Relaxed structures from a DFT study of these cases:
- Fe (Im-3m)
- pseudomorphic Fe on Co(0001)

They can include metastable forms and reference structures, such as a clean host or a free molecule. Learned potentials proposed many of the starting structures, and made any amorphous part.

Whole layers (Co8Fe, net moment 16.9 μB), relaxed in r2SCAN+rVV10 with the first 2 atoms held:
9
Lattice="2.4639 0 0 1.232 2.1338 0 0 0 36" pbc="T T F"
Co 0 0 2
Co 2.464 1.423 4.003
Co 2.463 0 6.063
Co 2.463 1.423 8.024
Co 2.463 0.001 10.091
Co 2.463 1.423 12.048
Co 2.463 0.001 14.117
Co 2.463 1.423 16.078
Fe 2.46 0.002 18.206

Whole layers (Co8Fe, net moment 15.2 μB), relaxed in PBEsol with the first 2 atoms held:
9
Lattice="2.4567 0 0 1.2284 2.1276 0 0 0 35.8949" pbc="T T F"
Co 0 0 1.994
Co 2.457 1.418 3.992
Co 2.456 0 5.994
Co 2.455 1.419 7.967
Co 2.454 0.002 9.954
Co 2.454 1.42 11.934
Co 2.454 0.002 13.925
Co 2.451 1.422 15.9
Fe 1.236 0.705 17.946

Whole layers (Co8Fe, net moment 15.4 μB), relaxed in rev-vdW-DF2 with the first 2 atoms held:
9
Lattice="2.4786 0 0 1.2393 2.1465 0 0 0 36.2149" pbc="T T F"
Co 0 0 2.012
Co 2.479 1.431 4.027
Co 0 0 6.048
Co 2.479 1.431 8.038
Co 2.478 0 10.044
Co 2.479 1.431 12.04
Co 1.241 2.146 14.05
Co 2.477 1.432 16.041
Fe 1.256 0.706 18.114

Whole layers (Co8Fe, net moment 16.1 μB), relaxed in RPBE with the first 2 atoms held:
9
Lattice="2.5156 0 0 1.2578 2.1786 0 0 0 36.7553" pbc="T T F"
Co 0 0 2.042
Co 2.516 1.452 4.087
Co 2.514 0.001 6.149
Co 2.513 1.454 8.171
Co 0.001 0 10.22
Co 2.516 1.453 12.247
Co 1.264 2.176 14.295
Co 2.534 1.442 16.325
Fe 1.826 0.399 18.425

Whole layers (Co8Fe, net moment 16.9 μB), relaxed in r2SCAN+rVV10 with the first 2 atoms held:
9
Lattice="2.4639 0 0 1.232 2.1338 0 0 0 36" pbc="T T F"
Co 0 0 2
Co 2.464 1.423 4.003
Co 1.234 2.133 6.062
Co 2.466 1.422 8.024
Co 1.238 2.131 10.088
Co 2.469 1.42 12.048
Co 1.252 2.123 14.107
Co 2.505 1.399 16.085
Fe 1.829 0.367 18.162

Whole layers (Co8Fe, net moment 16.9 μB), relaxed in r2SCAN+rVV10 with the first 2 atoms held:
9
Lattice="2.4639 0 0 1.232 2.1338 0 0 0 36" pbc="T T F"
Co 0 0 2
Co 2.464 1.423 4.003
Co 3.695 2.133 6.062
Co 2.463 1.422 8.022
Co 3.694 2.132 10.087
Co 2.462 1.421 12.046
Co 3.693 2.132 14.119
Co 2.461 1.421 16.1
Fe 1.234 0.709 18.204

Whole layers (Co8Fe2, net moment 19.6 μB), relaxed in r2SCAN+rVV10 with the first 2 atoms held:
10
Lattice="2.4639 0 0 1.232 2.1338 0 0 0 36" pbc="T T F"
Co 0 0 2
Co 2.464 1.423 4.003
Co 0 0 6.06
Co 2.464 1.422 8.02
Co 1.232 2.133 10.083
Co 2.464 1.421 12.042
Co 2.464 0.012 14.113
Co 2.464 1.437 16.096
Fe 1.232 0.604 18.197
Fe 1.232 1.846 20.346

Whole layers (Co8Fe2, net moment 17.6 μB), relaxed in PBEsol with the first 2 atoms held:
10
Lattice="2.4567 0 0 1.2284 2.1276 0 0 0 35.8949" pbc="T T F"
Co 0 0 1.994
Co 2.457 1.418 3.992
Co 0 0 5.992
Co 2.458 1.418 7.968
Co 1.23 2.127 9.953
Co 2.459 1.418 11.935
Co 1.233 2.126 13.923
Co 2.452 1.422 15.898
Fe 1.272 0.685 17.947
Fe 1.837 1.777 20.029

Whole layers (Co8Fe2, net moment 18 μB), relaxed in rev-vdW-DF2 with the first 2 atoms held:
10
Lattice="2.4786 0 0 1.2393 2.1465 0 0 0 36.2149" pbc="T T F"
Co 0 0 2.012
Co 2.479 1.431 4.027
Co 0 0 6.047
Co 2.48 1.43 8.039
Co 1.241 2.146 10.044
Co 2.481 1.43 12.043
Co 1.244 2.144 14.051
Co 2.476 1.433 16.041
Fe 1.29 0.688 18.118
Fe 1.865 1.788 20.223

Whole layers (Co8Fe2, net moment 18.7 μB), relaxed in RPBE with the first 2 atoms held:
10
Lattice="2.5156 0 0 1.2578 2.1786 0 0 0 36.7553" pbc="T T F"
Co 0 0 2.042
Co 2.516 1.452 4.087
Co 2.515 0 6.149
Co 2.515 1.452 8.172
Co 1.257 2.178 10.221
Co 2.515 1.451 12.247
Co 1.259 2.176 14.302
Co 2.512 1.452 16.322
Fe 1.346 0.673 18.447
Fe 1.916 1.796 20.587

Whole layers (Co8Fe2, net moment 19.5 μB), relaxed in r2SCAN+rVV10 with the first 2 atoms held:
10
Lattice="2.4639 0 0 1.232 2.1338 0 0 0 36" pbc="T T F"
Co 0 0 2
Co 2.464 1.423 4.003
Co 1.231 2.132 6.06
Co 2.463 1.421 8.02
Co 1.232 2.13 10.083
Co 2.463 1.419 12.042
Co 1.232 2.129 14.111
Co 2.472 1.412 16.09
Fe 1.435 0.588 18.196
Fe 1.997 1.685 20.311

Whole layers (Co8Fe3, net moment 19.5 μB), relaxed in PBEsol with the first 2 atoms held:
11
Lattice="2.4567 0 0 1.2284 2.1276 0 0 0 35.8949" pbc="T T F"
Co 0 0 1.994
Co 2.457 1.418 3.992
Co 1.23 2.127 5.993
Co 2.461 1.417 7.969
Co 1.233 2.127 9.954
Co 2.462 1.418 11.938
Co 1.237 2.125 13.923
Co 2.453 1.424 15.904
Fe 1.301 0.671 17.935
Fe 1.745 1.836 20.017
Fe 1.095 0.796 22.083

Whole layers (Co8Fe3, net moment 20.3 μB), relaxed in rev-vdW-DF2 with the first 2 atoms held:
11
Lattice="2.4786 0 0 1.2393 2.1465 0 0 0 36.2149" pbc="T T F"
Co 0 0 2.012
Co 2.479 1.431 4.027
Co 3.717 2.146 6.047
Co 2.478 1.43 8.04
Co 3.717 2.145 10.044
Co 2.476 1.43 12.043
Co 1.24 2.143 14.051
Co 2.469 1.433 16.044
Fe 1.325 0.66 18.116
Fe 1.836 1.796 20.238
Fe 1.201 0.73 22.34

Whole layers (Co8Fe3, net moment 21.2 μB), relaxed in RPBE with the first 2 atoms held:
11
Lattice="2.5156 0 0 1.2578 2.1786 0 0 0 36.7553" pbc="T T F"
Co 0 0 2.042
Co 2.516 1.452 4.087
Co 1.259 2.178 6.148
Co 2.518 1.451 8.171
Co 1.261 2.177 10.218
Co 2.519 1.451 12.243
Co 1.266 2.175 14.297
Co 2.521 1.451 16.318
Fe 1.422 0.633 18.442
Fe 1.945 1.784 20.606
Fe 1.301 0.704 22.747

Whole layers (Co8Fe3, net moment 22.3 μB), relaxed in r2SCAN+rVV10 with the first 2 atoms held:
11
Lattice="2.4639 0 0 1.232 2.1338 0 0 0 36" pbc="T T F"
Co 0 0 2
Co 2.464 1.423 4.003
Co 1.235 2.132 6.062
Co 2.467 1.421 8.022
Co 1.24 2.129 10.088
Co 2.473 1.417 12.047
Co 1.246 2.125 14.12
Co 2.484 1.41 16.1
Fe 1.448 0.586 18.21
Fe 1.983 1.7 20.352
Fe 1.35 0.643 22.475

Whole layers (Co8Fe, net moment 17 μB), relaxed in r2SCAN+rVV10 with the first 2 atoms held:
9
Lattice="2.4639 0 0 1.232 2.1338 0 0 0 36" pbc="T T F"
Co 0 0 2
Co 2.464 1.423 4.003
Co 0 0 6.028
Co 2.463 1.423 8.033
Co 1.233 2.133 10.022
Co 2.462 1.424 12.071
Co 1.233 2.133 14.058
Fe 1.257 0.697 16.151
Co 2.777 1.242 18.225

Whole layers (Co8Fe, net moment 16.9 μB), relaxed in r2SCAN+rVV10 with the first 2 atoms held:
9
Lattice="2.4639 0 0 1.232 2.1338 0 0 0 36" pbc="T T F"
Co 0 0 2
Co 2.464 1.423 4.003
Co 1.232 2.131 6.039
Co 2.464 1.417 8.03
Co 1.232 2.132 10.032
Co 2.464 1.425 12.062
Co 2.464 0.013 14.045
Fe 2.464 1.265 16.156
Co 1.232 0.226 18.234

Whole layers (Co8Fe, net moment 15.2 μB), relaxed in PBEsol with the first 2 atoms held:
9
Lattice="2.4567 0 0 1.2284 2.1276 0 0 0 35.8949" pbc="T T F"
Co 0 0 1.994
Co 2.457 1.418 3.992
Co 1.229 2.127 5.997
Co 2.457 1.417 7.965
Co 1.229 2.125 9.957
Co 2.457 1.415 11.934
Co 1.229 2.124 13.924
Fe 1.229 0.704 15.96
Co 2.453 1.413 17.973

Whole layers (Co8Fe, net moment 15.4 μB), relaxed in rev-vdW-DF2 with the first 2 atoms held:
9
Lattice="2.4786 0 0 1.2393 2.1465 0 0 0 36.2149" pbc="T T F"
Co 0 0 2.012
Co 2.479 1.431 4.027
Co 0.001 0 6.051
Co 2.481 1.432 8.036
Co 0.003 0.001 10.045
Co 2.483 1.432 12.042
Co 0.002 0 14.046
Fe 1.234 0.713 16.104
Co 2.62 1.495 18.143

Whole layers (Co8Fe, net moment 16.1 μB), relaxed in RPBE with the first 2 atoms held:
9
Lattice="2.5156 0 0 1.2578 2.1786 0 0 0 36.7553" pbc="T T F"
Co 0 0 2.042
Co 2.516 1.452 4.087
Co 2.516 0.003 6.148
Co 2.515 1.457 8.172
Co 2.514 0.007 10.215
Co 2.514 1.461 12.255
Co 2.506 0.006 14.287
Fe 1.268 0.746 16.391
Co 2.836 1.657 18.468

Whole layers (Co8Fe, net moment 17 μB), relaxed in r2SCAN+rVV10 with the first 2 atoms held:
9
Lattice="2.4639 0 0 1.232 2.1338 0 0 0 36" pbc="T T F"
Co 0 0 2
Co 2.464 1.423 4.003
Co 2.464 0.001 6.027
Co 2.464 1.422 8.033
Co 2.464 0.001 10.02
Co 2.464 1.423 12.07
Co 1.232 2.133 14.055
Fe 1.173 0.747 16.148
Co 1.873 1.586 18.209

Whole layers (Co8Fe, net moment 17 μB), relaxed in r2SCAN+rVV10 with the first 2 atoms held:
9
Lattice="2.4639 0 0 1.232 2.1338 0 0 0 36" pbc="T T F"
Co 0 0 2
Co 2.464 1.423 4.003
Co 0.003 0 6.027
Co 2.466 1.422 8.033
Co 0.004 0 10.021
Co 2.468 1.423 12.071
Co 1.237 2.132 14.058
Fe 1.304 0.75 16.151
Co 3.06 1.586 18.21

Whole layers (Co8Fe, net moment 17 μB), relaxed in r2SCAN+rVV10 with the first 2 atoms held:
9
Lattice="2.4639 0 0 1.232 2.1338 0 0 0 36" pbc="T T F"
Co 0 0 2
Co 2.464 1.423 4.003
Co 2.464 0.001 6.027
Co 2.462 1.424 8.033
Co 2.463 0.003 10.021
Co 2.462 1.425 12.071
Co 2.461 0.004 14.057
Fe 1.289 0.749 16.149
Co 2.896 1.857 18.21
